Relaxed structures: P4/nmm BaHI(001) on I-42d AgAlTe2(101)

4 cells of BaHI(001) on 2 of AgAlTe2(101), with [110] along [010]; the film is strained by +2.0% and −5.0% in the plane and +2.7% along its normal. The learned potential PET-MAD placed the film on the substrate, for up to three pairs of terminations. DFT then relaxed up to 6 Å on each side of the interface, with the rest of the substrate held and the rest of the film rigid, and the same atoms of each slab alone.

The interface (16 Ag, 16 Al, 24 Ba, 24 H, 24 I and 32 Te atoms), relaxed in r2SCAN+rVV10:
136
Lattice="6.3378 0 0 0 13.5972 0 0 0 60.48" pbc="T T F"
Te 1.656 1.178 7.533
Te 4.825 7.977 7.533
Te 1.634 5.383 8.491
Te 4.803 12.182 8.491
Al 2.753 3.091 8.784
Al 5.922 9.889 8.784
Al 0.004 0.51 9.409
Al 3.173 7.308 9.409
Te 4.884 2.64 10.139
Te 1.715 9.439 10.139
Ag 0.147 4.862 10.787
Ag 3.316 11.66 10.787
Te 4.602 6.777 11.559
Te 1.433 13.576 11.559
Ag 3.149 2.061 12.238
Ag 6.318 8.859 12.238
Te 1.584 4.203 13.08
Te 4.753 11.002 13.08
Al 3.169 6.212 13.668
Al 0 13.011 13.668
Te 4.882 1.482 14.368
Te 1.713 8.281 14.368
Al 0 3.551 15.069
Al 3.169 10.35 15.069
Te 4.753 5.56 15.657
Te 1.584 12.359 15.657
Ag 3.169 0.89 16.471
Ag 0 7.689 16.471
Te 1.456 2.959 17.172
Te 4.625 9.758 17.172
Ag 3.169 5.028 17.873
Ag 0 11.827 17.873
Te 4.753 0.359 18.688
Te 1.584 7.157 18.688
Al 0 2.368 19.275
Al 3.169 9.166 19.275
Te 4.882 4.436 19.976
Te 1.713 11.235 19.976
Al 0 6.505 20.677
Al 3.169 13.304 20.677
Te 1.584 1.716 21.264
Te 4.753 8.514 21.264
Ag 3.169 3.845 22.078
Ag 0 10.643 22.078
Te 1.456 5.913 22.779
Te 4.625 12.712 22.779
Ag 0 1.184 23.48
Ag 3.169 7.982 23.48
Te 4.774 3.325 24.309
Te 1.597 10.115 24.281
Al 0.031 5.318 24.913
Al 3.171 12.111 24.88
Te 1.748 0.629 25.532
Te 4.92 7.428 25.573
Al 0.07 9.498 26.321
Al 3.243 2.649 26.353
Te 4.831 11.553 26.831
Te 1.741 4.8 26.87
Ag 6.029 0.477 27.277
Ag 2.835 7.479 27.327
Ag 6.206 3.33 28.015
Ag 3.189 10.238 28.481
Te 4.13 1.851 28.639
Te 0.925 8.867 28.656
I 4.184 10.498 31.384
I 1.007 0.365 31.452
I 4.185 3.868 31.862
I 1.027 7.006 31.862
Ba 4.18 0.35 32.923
Ba 1.018 10.534 32.9
Ba 1.016 3.721 33.176
Ba 4.189 7.14 33.182
H 2.607 12.219 34.289
H 5.756 12.218 34.287
H 2.604 1.962 34.389
H 5.761 1.962 34.389
H 2.603 8.922 34.374
H 5.768 8.925 34.371
H 2.601 5.437 34.503
H 5.772 5.438 34.501
Ba 1.014 0.294 35.723
Ba 4.185 3.706 35.744
Ba 1.017 7.169 35.736
Ba 4.184 10.572 35.752
I 4.185 0.336 37.087
I 1.016 3.736 37.087
I 4.185 7.135 37.087
I 1.016 10.534 37.087
I 1.015 0.337 39.553
I 4.184 3.736 39.553
I 1.015 7.135 39.553
I 4.184 10.535 39.553
Ba 4.184 0.337 40.91
Ba 1.015 3.736 40.91
Ba 4.184 7.136 40.91
Ba 1.015 10.535 40.91
H 2.599 2.038 42.276
H 5.766 2.039 42.273
H 2.597 5.438 42.273
H 5.768 5.437 42.276
H 2.599 8.836 42.276
H 5.766 8.838 42.273
H 2.597 12.237 42.273
H 5.768 12.236 42.276
Ba 1.015 0.338 43.639
Ba 4.184 3.737 43.639
Ba 1.015 7.137 43.639
Ba 4.184 10.536 43.639
I 4.185 0.336 44.995
I 1.016 3.736 44.995
I 4.185 7.135 44.995
I 1.016 10.534 44.995
I 1.015 0.337 47.461
I 4.184 3.736 47.461
I 1.015 7.135 47.461
I 4.184 10.535 47.461
Ba 4.183 0.339 48.787
Ba 1.014 3.739 48.787
Ba 4.183 7.138 48.787
Ba 1.014 10.537 48.787
H 2.596 2.037 50.148
H 5.768 2.041 50.146
H 2.599 5.44 50.146
H 5.764 5.436 50.148
H 2.596 8.835 50.148
H 5.768 8.839 50.146
H 2.599 12.238 50.146
H 5.764 12.234 50.148
Ba 1.019 0.341 51.482
Ba 4.188 3.74 51.482
Ba 1.019 7.14 51.482
Ba 4.188 10.539 51.482
I 4.189 0.338 52.96
I 1.02 3.737 52.96
I 4.189 7.137 52.96
I 1.02 10.536 52.96

The strained slab of P4/nmm BaHI(001) alone (24 Ba, 24 H and 24 I atoms), relaxed in r2SCAN+rVV10:
72
Lattice="6.3378 0 0 0 13.5972 0 0 0 34.56" pbc="T T F"
I 1.018 0.328 6.615
I 4.187 3.727 6.615
I 1.018 7.132 6.617
I 4.187 10.53 6.617
Ba 4.187 0.333 8.056
Ba 1.018 3.732 8.056
Ba 4.186 7.134 8.057
Ba 1.018 10.534 8.058
H 2.601 2.032 9.405
H 5.771 2.031 9.405
H 2.601 5.431 9.404
H 5.77 5.43 9.404
H 2.602 8.832 9.406
H 5.769 8.831 9.406
H 2.601 12.23 9.407
H 5.771 12.231 9.407
Ba 1.018 0.333 10.748
Ba 4.187 3.731 10.743
Ba 1.018 7.133 10.742
Ba 4.186 10.531 10.747
I 4.187 0.331 12.086
I 1.018 3.731 12.086
I 4.187 7.13 12.086
I 1.018 10.529 12.086
I 1.017 0.332 14.552
I 4.186 3.731 14.552
I 1.017 7.131 14.552
I 4.186 10.53 14.552
Ba 4.186 0.332 15.909
Ba 1.017 3.732 15.909
Ba 4.186 7.131 15.909
Ba 1.017 10.53 15.909
H 2.601 2.033 17.274
H 5.768 2.034 17.271
H 2.599 5.433 17.271
H 5.77 5.432 17.274
H 2.601 8.832 17.274
H 5.768 8.833 17.271
H 2.599 12.232 17.271
H 5.77 12.231 17.274
Ba 1.017 0.333 18.638
Ba 4.186 3.732 18.638
Ba 1.017 7.132 18.638
Ba 4.186 10.531 18.638
I 4.187 0.331 19.994
I 1.018 3.731 19.994
I 4.187 7.13 19.994
I 1.018 10.529 19.994
I 1.017 0.332 22.46
I 4.186 3.731 22.46
I 1.017 7.131 22.46
I 4.186 10.53 22.46
Ba 4.185 0.334 23.786
Ba 1.016 3.734 23.786
Ba 4.185 7.133 23.786
Ba 1.016 10.532 23.786
H 2.598 2.032 25.147
H 5.77 2.036 25.144
H 2.602 5.435 25.144
H 5.767 5.431 25.147
H 2.598 8.83 25.147
H 5.77 8.834 25.144
H 2.602 12.234 25.144
H 5.767 12.23 25.147
Ba 1.021 0.336 26.481
Ba 4.19 3.735 26.481
Ba 1.021 7.135 26.481
Ba 4.19 10.534 26.481
I 4.191 0.333 27.959
I 1.022 3.732 27.959
I 4.191 7.132 27.959
I 1.022 10.531 27.959

The interface (16 Ag, 16 Al, 24 Ba, 24 H, 24 I and 32 Te atoms), relaxed in r2SCAN+rVV10:
136
Lattice="6.3378 0 0 0 13.5972 0 0 0 60.48" pbc="T T F"
Te 4.115 3.923 7.43
Te 0.946 10.721 7.43
Ag 6.101 2.425 8.248
Ag 2.933 9.223 8.248
Ag 5.958 5.281 8.9
Ag 2.79 12.079 8.9
Te 1.749 1.103 9.36
Te 4.918 7.901 9.36
Al 3.259 3.264 9.777
Al 0.09 10.063 9.777
Te 1.759 5.293 10.6
Te 4.928 12.092 10.6
Al 0.016 0.611 11.279
Al 3.185 7.41 11.279
Te 4.763 2.606 11.85
Te 1.594 9.405 11.85
Ag 0 4.735 12.682
Ag 3.169 11.534 12.682
Te 1.456 0.005 13.383
Te 4.625 6.804 13.383
Ag 3.169 2.074 14.083
Ag 0 8.873 14.083
Te 1.584 4.203 14.898
Te 4.753 11.002 14.898
Al 3.169 6.212 15.485
Al 0 13.011 15.485
Te 4.882 1.482 16.186
Te 1.713 8.281 16.186
Al 0 3.551 16.887
Al 3.169 10.35 16.887
Te 4.753 5.56 17.474
Te 1.584 12.359 17.474
Ag 3.169 0.89 18.289
Ag 0 7.689 18.289
Te 1.456 2.959 18.99
Te 4.625 9.758 18.99
Ag 3.169 5.028 19.691
Ag 0 11.827 19.691
Te 4.753 0.359 20.505
Te 1.584 7.157 20.505
Al 0 2.368 21.092
Al 3.169 9.166 21.092
Te 4.882 4.436 21.793
Te 1.713 11.235 21.793
Al 0 6.505 22.494
Al 3.169 13.304 22.494
Te 1.584 1.716 23.081
Te 4.753 8.514 23.081
Ag 3.159 3.859 23.939
Ag 0.004 10.647 23.947
Te 1.439 5.948 24.611
Te 4.62 12.744 24.583
Ag 0.178 1.047 25.389
Ag 3.375 7.818 25.402
Te 4.901 3.262 26.015
Te 1.737 10.029 26.022
Al 3.158 12.19 26.695
Al 0.005 5.392 26.751
Al 5.915 9.622 27.338
Al 2.774 2.787 27.358
Te 1.649 0.499 27.666
Te 4.824 7.319 27.711
Te 4.869 11.59 28.526
Te 1.632 4.657 28.617
I 3.759 2.86 31.601
I 0.583 13.065 31.744
I 0.521 6.387 31.832
I 3.698 9.62 31.84
Ba 0.571 2.892 33.084
Ba 3.738 13.08 33.147
Ba 3.708 6.288 33.2
Ba 0.544 9.692 33.248
H 2.154 1.209 34.467
H 5.317 1.21 34.467
H 2.139 4.553 34.479
H 5.307 4.554 34.479
H 2.147 11.41 34.522
H 5.3 11.41 34.523
H 2.13 7.977 34.554
H 5.293 7.976 34.553
Ba 0.549 6.269 35.849
Ba 0.559 13.11 35.841
Ba 3.728 2.88 35.856
Ba 3.719 9.691 35.861
I 0.555 2.888 37.194
I 3.724 6.288 37.194
I 0.555 9.687 37.194
I 3.724 13.086 37.194
I 3.723 2.889 39.66
I 0.554 6.288 39.66
I 3.723 9.687 39.66
I 0.554 13.087 39.66
Ba 0.554 2.889 41.017
Ba 3.723 6.288 41.017
Ba 0.554 9.688 41.017
Ba 3.723 13.087 41.017
H 2.138 1.191 42.382
H 5.305 1.192 42.379
H 2.136 4.591 42.379
H 5.307 4.59 42.382
H 2.138 7.989 42.382
H 5.305 7.99 42.379
H 2.136 11.389 42.379
H 5.307 11.388 42.382
Ba 3.723 2.89 43.746
Ba 0.554 6.289 43.746
Ba 3.723 9.689 43.746
Ba 0.554 13.088 43.746
I 0.555 2.888 45.102
I 3.724 6.288 45.102
I 0.555 9.687 45.102
I 3.724 13.086 45.102
I 3.723 2.889 47.568
I 0.554 6.288 47.568
I 3.723 9.687 47.568
I 0.554 13.087 47.568
Ba 0.553 2.891 48.894
Ba 3.722 6.291 48.894
Ba 0.553 9.69 48.894
Ba 3.722 13.089 48.894
H 2.135 1.189 50.255
H 5.308 1.193 50.252
H 2.139 4.593 50.252
H 5.304 4.589 50.255
H 2.135 7.988 50.255
H 5.308 7.992 50.252
H 2.139 11.391 50.252
H 5.304 11.387 50.255
Ba 3.727 2.893 51.589
Ba 0.558 6.292 51.589
Ba 3.727 9.691 51.589
Ba 0.558 13.091 51.589
I 0.559 2.89 53.067
I 3.728 6.289 53.067
I 0.559 9.689 53.067
I 3.728 13.088 53.067
